Relaxed structures: P42/mnm TaO2(100) on P21/m Ta2Se3(10-1)

10 cells of TaO2(100) on 4 of Ta2Se3(10-1), with [010] along [101]; the film is strained by +0.2% and −4.3% in the plane and +2.0% along its normal. The learned potential PET-MAD placed the film on the substrate, for up to three pairs of terminations. DFT then relaxed up to 6 Å on each side of the interface, with the rest of the substrate held and the rest of the film rigid, and the same atoms of each slab alone.

The interface (100 O, 48 Se and 82 Ta atoms), relaxed in r2SCAN+rVV10:
230
Lattice="0 9.912 0 -13.6598 0 0 0 0 38.4" pbc="T T F"
Se -11.094 6.409 7.288
Se -7.679 6.409 7.288
Se -4.264 6.409 7.288
Se -0.85 6.409 7.288
Se -12.801 9.642 7.42
Se -9.386 9.642 7.42
Se -5.971 9.642 7.42
Se -2.556 9.642 7.42
Se -12.801 3.419 7.715
Se -9.386 3.419 7.715
Se -5.971 3.419 7.715
Se -2.556 3.419 7.715
Ta -11.093 1.585 8.236
Ta -7.678 1.585 8.236
Ta -4.263 1.585 8.236
Ta -0.848 1.585 8.236
Ta -11.097 8.292 9.003
Ta -7.682 8.292 9.003
Ta -4.267 8.292 9.003
Ta -0.852 8.292 9.003
Ta -12.804 5.808 9.114
Ta -9.389 5.808 9.114
Ta -5.974 5.808 9.114
Ta -2.559 5.808 9.114
Ta -12.802 2.616 10.253
Ta -9.387 2.616 10.253
Ta -5.973 2.616 10.253
Ta -2.558 2.616 10.253
Se -11.094 0.7 10.58
Se -7.679 0.7 10.58
Se -4.264 0.7 10.58
Se -0.849 0.7 10.58
Se -12.804 7.702 10.788
Se -9.389 7.702 10.788
Se -5.974 7.702 10.788
Se -2.559 7.702 10.788
Se -11.094 4.604 10.889
Se -7.679 4.604 10.889
Se -4.264 4.604 10.889
Se -0.849 4.604 10.889
Se -9.373 2.514 13.106
Se -2.571 2.545 13.094
Se -12.805 2.495 13.186
Se -5.975 2.47 13.209
Se -11.074 9.206 13.325
Se -7.666 9.214 13.347
Se -4.257 9.207 13.353
Se -0.828 9.237 13.462
Se -12.789 6.307 13.65
Se -9.372 6.331 13.687
Se -5.977 6.309 13.691
Se -2.557 6.343 13.692
Ta -11.088 4.431 13.927
Ta -0.845 4.445 13.929
Ta -7.681 4.427 13.97
Ta -4.251 4.437 13.963
Ta -10.861 1.259 14.908
Ta -7.895 1.26 14.925
Ta -4.05 1.265 14.922
Ta -1.11 1.37 14.925
Ta -12.674 8.56 15.173
Ta -5.966 8.632 15.159
Ta -9.385 8.663 15.182
Ta -2.606 8.655 15.217
Ta -12.658 5.427 16.043
Ta -9.3 5.436 16.128
Ta -6.026 5.433 16.147
Ta -2.744 5.448 16.092
Se -11.005 3.498 16.324
Se -7.685 3.481 16.365
Se -4.321 3.493 16.362
Se -0.874 3.633 16.366
Se -12.811 0.718 16.532
Se -5.958 0.741 16.627
Se -0.832 7.262 16.82
Se -11.04 7.384 16.836
Se -7.657 7.437 16.834
Se -4.328 7.424 16.84
Se -9.411 0.628 16.893
Se -2.534 0.649 16.886
O -9.069 5.196 18.368
O -6.185 5.199 18.387
O -3.423 5.148 18.51
O -11.851 5.097 18.571
O -0.621 9.459 18.815
O -11.806 9.462 18.852
O -0.787 4.543 19.077
O -6.22 9.264 19.11
O -3.51 9.152 19.208
O -9.038 9.01 19.274
Ta -7.633 5.41 19.793
Ta -1.978 0.275 19.853
Ta -10.324 5.303 19.948
Ta -7.681 0.117 20.014
Ta -10.496 0.225 19.976
Ta -4.908 5.263 19.966
Ta -2.254 5.364 19.992
Ta -4.829 0.155 20.129
Ta -12.999 5.289 20.07
Ta -13.072 0.155 20.277
O -8.983 1.515 20.558
O -3.497 1.528 20.632
O -6.265 1.475 20.661
O -11.73 1.633 20.712
O -0.776 1.647 20.692
O -0.773 6.571 20.714
O -11.644 6.609 20.805
O -8.957 6.584 20.75
O -6.273 6.57 20.765
O -3.645 6.632 20.765
O -7.607 3.963 21.082
O -4.906 3.838 21.217
O -10.346 3.91 21.204
O -13.015 3.948 21.428
O -2.213 4.014 21.354
O -2.108 8.984 21.401
O -10.381 9.012 21.524
O -13.053 8.772 21.6
O -7.575 9.01 21.558
O -4.926 8.975 21.61
Ta -8.937 2.771 22.306
Ta -6.363 2.757 22.34
Ta -11.618 2.742 22.433
Ta -3.482 2.748 22.388
Ta -0.85 2.787 22.403
Ta -11.567 7.671 22.524
Ta -8.964 7.736 22.454
Ta -6.294 7.665 22.506
Ta -3.475 7.737 22.455
Ta -0.907 7.691 22.473
O -13.049 1.579 23.33
O -4.925 1.583 23.325
O -13.071 6.528 23.341
O -10.315 1.541 23.366
O -7.621 1.546 23.364
O -2.159 1.536 23.36
O -10.284 6.478 23.423
O -7.608 6.508 23.431
O -4.894 6.525 23.401
O -2.184 6.466 23.399
O -8.974 4.087 23.847
O -6.255 4.098 23.817
O -3.526 4.04 23.867
O -0.777 4.048 23.893
O -11.704 4.063 23.87
O -3.524 9.002 23.948
O -0.78 8.978 23.936
O -11.712 8.976 23.965
O -8.976 8.991 23.975
O -6.248 8.975 23.968
Ta -13.077 0.26 24.929
Ta -10.345 0.26 24.929
Ta -7.613 0.26 24.929
Ta -4.881 0.26 24.929
Ta -2.149 0.26 24.929
Ta -13.077 5.216 24.929
Ta -10.345 5.216 24.929
Ta -7.613 5.216 24.929
Ta -4.881 5.216 24.929
Ta -2.149 5.216 24.929
O -11.712 1.405 25.986
O -8.98 1.405 25.986
O -6.248 1.405 25.986
O -3.516 1.405 25.986
O -0.784 1.405 25.986
O -11.712 6.362 25.986
O -8.98 6.362 25.986
O -6.248 6.362 25.986
O -3.516 6.362 25.986
O -0.784 6.362 25.986
O -13.079 3.917 26.461
O -10.347 3.917 26.461
O -7.615 3.917 26.461
O -4.883 3.917 26.461
O -2.151 3.917 26.461
O -13.079 8.873 26.461
O -10.347 8.873 26.461
O -7.615 8.873 26.461
O -4.883 8.873 26.461
O -2.151 8.873 26.461
Ta -11.712 2.72 27.43
Ta -8.98 2.72 27.43
Ta -6.248 2.72 27.43
Ta -3.516 2.72 27.43
Ta -0.784 2.72 27.43
Ta -11.712 7.676 27.43
Ta -8.98 7.676 27.43
Ta -6.248 7.676 27.43
Ta -3.516 7.676 27.43
Ta -0.784 7.676 27.43
O -13.079 1.508 28.463
O -10.348 1.508 28.463
O -7.616 1.508 28.463
O -4.884 1.508 28.463
O -2.152 1.508 28.463
O -13.079 6.464 28.463
O -10.348 6.464 28.463
O -7.616 6.464 28.463
O -4.884 6.464 28.463
O -2.152 6.464 28.463
O -11.707 3.823 29.154
O -8.975 3.823 29.154
O -6.243 3.823 29.154
O -3.511 3.823 29.154
O -0.779 3.823 29.154
O -11.707 8.779 29.154
O -8.975 8.779 29.154
O -6.243 8.779 29.154
O -3.511 8.779 29.154
O -0.779 8.779 29.154
Ta -13.072 0.204 29.838
Ta -10.34 0.204 29.838
Ta -7.608 0.204 29.838
Ta -4.876 0.204 29.838
Ta -2.144 0.204 29.838
Ta -13.072 5.16 29.838
Ta -10.34 5.16 29.838
Ta -7.608 5.16 29.838
Ta -4.876 5.16 29.838
Ta -2.144 5.16 29.838
O -11.707 0.635 31.142
O -8.976 0.635 31.142
O -6.244 0.635 31.142
O -3.511 0.635 31.142
O -0.78 0.635 31.142
O -11.707 5.591 31.142
O -8.976 5.591 31.142
O -6.244 5.591 31.142
O -3.511 5.591 31.142
O -0.78 5.591 31.142

The strained slab of P42/mnm TaO2(100) alone (100 O and 50 Ta atoms), relaxed in r2SCAN+rVV10:
150
Lattice="0 9.912 0 -13.6598 0 0 0 0 25.6" pbc="T T F"
O -11.872 0.515 6.407
O -3.43 0.529 6.401
O -8.956 4.977 6.53
O -6.335 5.044 6.513
O -0.822 5.373 6.506
O -9.028 9.616 6.806
O -6.265 9.624 6.803
O -3.545 4.533 6.873
O -11.743 4.563 6.86
O -0.818 9.023 7.017
Ta -13.148 0.29 7.832
Ta -2.144 0.301 7.813
Ta -10.554 0.414 7.798
Ta -4.74 0.415 7.799
Ta -10.264 5.309 7.827
Ta -5.026 5.317 7.824
Ta -13.162 5.354 7.895
Ta -2.138 5.351 7.9
Ta -7.647 0.239 7.954
Ta -7.638 5.237 8.036
O -11.707 6.597 8.574
O -3.588 6.604 8.57
O -9.028 1.542 8.658
O -6.264 1.542 8.662
O -0.816 1.59 8.695
O -8.983 6.623 8.7
O -6.303 6.624 8.712
O -11.775 1.641 8.751
O -3.517 1.642 8.751
O -0.809 6.644 8.775
O -10.327 4.006 9.237
O -4.962 4.008 9.24
O -10.385 8.974 9.214
O -4.907 8.977 9.217
O -7.646 3.813 9.255
O -13.155 4.002 9.277
O -2.132 4.005 9.287
O -7.642 8.923 9.346
O -13.104 8.981 9.373
O -2.184 8.997 9.367
Ta -0.812 2.817 10.343
Ta -11.738 2.854 10.328
Ta -3.553 2.854 10.328
Ta -11.717 7.804 10.307
Ta -9.091 7.793 10.35
Ta -3.561 7.809 10.303
Ta -9.095 2.793 10.352
Ta -6.193 2.795 10.35
Ta -6.194 7.792 10.353
Ta -0.829 7.809 10.368
O -10.402 1.631 11.315
O -7.646 1.647 11.263
O -4.887 1.632 11.315
O -13.116 1.663 11.322
O -2.17 1.665 11.321
O -13.104 6.623 11.302
O -10.38 6.577 11.301
O -7.641 6.637 11.287
O -4.907 6.583 11.303
O -2.19 6.617 11.309
O -9.001 4.123 11.782
O -6.288 4.124 11.782
O -3.546 4.15 11.817
O -0.813 4.142 11.807
O -11.743 4.152 11.816
O -11.73 9.081 11.813
O -9.004 9.108 11.799
O -6.285 9.109 11.8
O -3.559 9.084 11.815
O -0.812 9.094 11.85
Ta -13.107 0.345 12.841
Ta -10.375 0.345 12.841
Ta -7.643 0.345 12.841
Ta -4.912 0.345 12.841
Ta -2.179 0.345 12.841
Ta -13.107 5.302 12.841
Ta -10.375 5.302 12.841
Ta -7.643 5.302 12.841
Ta -4.912 5.302 12.841
Ta -2.179 5.302 12.841
O -11.743 1.491 13.898
O -9.011 1.491 13.898
O -6.279 1.491 13.898
O -3.547 1.491 13.898
O -0.815 1.491 13.898
O -11.743 6.447 13.898
O -9.011 6.447 13.898
O -6.279 6.447 13.898
O -3.547 6.447 13.898
O -0.815 6.447 13.898
O -13.11 4.003 14.373
O -10.378 4.003 14.373
O -7.646 4.003 14.373
O -4.914 4.003 14.373
O -2.182 4.003 14.373
O -13.11 8.959 14.373
O -10.378 8.959 14.373
O -7.646 8.959 14.373
O -4.914 8.959 14.373
O -2.182 8.959 14.373
Ta -11.743 2.805 15.342
Ta -9.011 2.805 15.342
Ta -6.279 2.805 15.342
Ta -3.547 2.805 15.342
Ta -0.815 2.805 15.342
Ta -11.743 7.761 15.342
Ta -9.011 7.761 15.342
Ta -6.279 7.761 15.342
Ta -3.547 7.761 15.342
Ta -0.815 7.761 15.342
O -13.11 1.593 16.375
O -10.378 1.593 16.375
O -7.646 1.593 16.375
O -4.915 1.593 16.375
O -2.183 1.593 16.375
O -13.11 6.549 16.375
O -10.378 6.549 16.375
O -7.646 6.549 16.375
O -4.915 6.549 16.375
O -2.183 6.549 16.375
O -11.738 3.909 17.065
O -9.006 3.909 17.065
O -6.274 3.909 17.065
O -3.542 3.909 17.065
O -0.81 3.909 17.065
O -11.738 8.865 17.065
O -9.006 8.865 17.065
O -6.274 8.865 17.065
O -3.542 8.865 17.065
O -0.81 8.865 17.065
Ta -13.103 0.289 17.75
Ta -10.37 0.289 17.75
Ta -7.639 0.289 17.75
Ta -4.907 0.289 17.75
Ta -2.175 0.289 17.75
Ta -13.103 5.245 17.75
Ta -10.37 5.245 17.75
Ta -7.639 5.245 17.75
Ta -4.907 5.245 17.75
Ta -2.175 5.245 17.75
O -11.738 0.721 19.054
O -9.006 0.721 19.054
O -6.274 0.721 19.054
O -3.542 0.721 19.054
O -0.811 0.721 19.054
O -11.738 5.677 19.054
O -9.006 5.677 19.054
O -6.274 5.677 19.054
O -3.542 5.677 19.054
O -0.811 5.677 19.054
